Relaxed structures from a DFT study of the gas-phase reaction MoO2Br2 + Si(NH2)4 → MoO(OSi(NH2)3)(NH2)Br2; second reactant: a molecular model of an amino group, surface modeled: silicon nitride

They can include metastable forms and fragments. Learned potentials proposed many of the starting structures.

A free molecule (2 Br, 8 H, 1 Mo, 4 N, 2 O and 1 Si atoms, singlet), relaxed in ωB97X-D3(BJ):
18
pbc="F F F"
Mo -0.753 -0.741 -1.457
Br -0.913 1.651 -2.285
Br -3.267 -0.471 -1.388
N -1.07 -2.259 -0.33
H -1.176 -3.174 -0.751
H -1.57 -2.207 0.548
N 1.826 -0.191 1.631
H 2.157 0.226 2.485
H 2.182 -1.117 1.466
Si 0.915 0.635 0.469
N -0.825 0.49 0.708
H -1.412 1.298 0.541
H -1.118 0.034 1.562
N 1.368 2.266 0.401
H 0.836 2.887 -0.193
H 2.351 2.495 0.378
O 0.989 -0.276 -0.916
O -0.519 -1.545 -2.87

The reactants' complex (2 Br, 8 H, 1 Mo, 4 N, 2 O and 1 Si atoms, singlet), relaxed in ωB97X-D3(BJ):
18
pbc="F F F"
Mo 1.142 -0.088 -1.875
Br 1.577 2.238 -1.009
Br 0.076 -2.363 -1.701
O 0.59 0.316 -3.395
O 2.727 -0.572 -2.051
N -0.666 1.415 1.751
H -0.563 1.349 2.752
H -0.39 2.32 1.403
Si -0.477 0.036 0.784
N 1.188 -0.472 0.483
H 1.405 -1.445 0.664
H 1.896 0.119 0.904
N -1.305 -1.269 1.481
H -1.159 -2.205 1.132
H -2.238 -1.142 1.842
N -0.954 0.458 -0.865
H -1.679 -0.128 -1.261
H -1.169 1.432 -1.039

A free molecule (2 Br, 8 H, 1 Mo, 4 N, 2 O and 1 Si atoms, singlet), relaxed in ωB97X-V:
18
pbc="F F F"
Mo -0.762 -0.749 -1.466
Br -0.942 1.652 -2.341
Br -3.303 -0.507 -1.399
N -1.067 -2.266 -0.336
H -1.158 -3.188 -0.749
H -1.561 -2.218 0.547
N 1.832 -0.199 1.629
H 2.173 0.209 2.484
H 2.168 -1.133 1.463
Si 0.919 0.643 0.48
N -0.827 0.509 0.711
H -1.405 1.325 0.54
H -1.128 0.071 1.575
N 1.386 2.269 0.417
H 0.848 2.909 -0.153
H 2.37 2.495 0.384
O 0.97 -0.262 -0.916
O -0.513 -1.56 -2.871
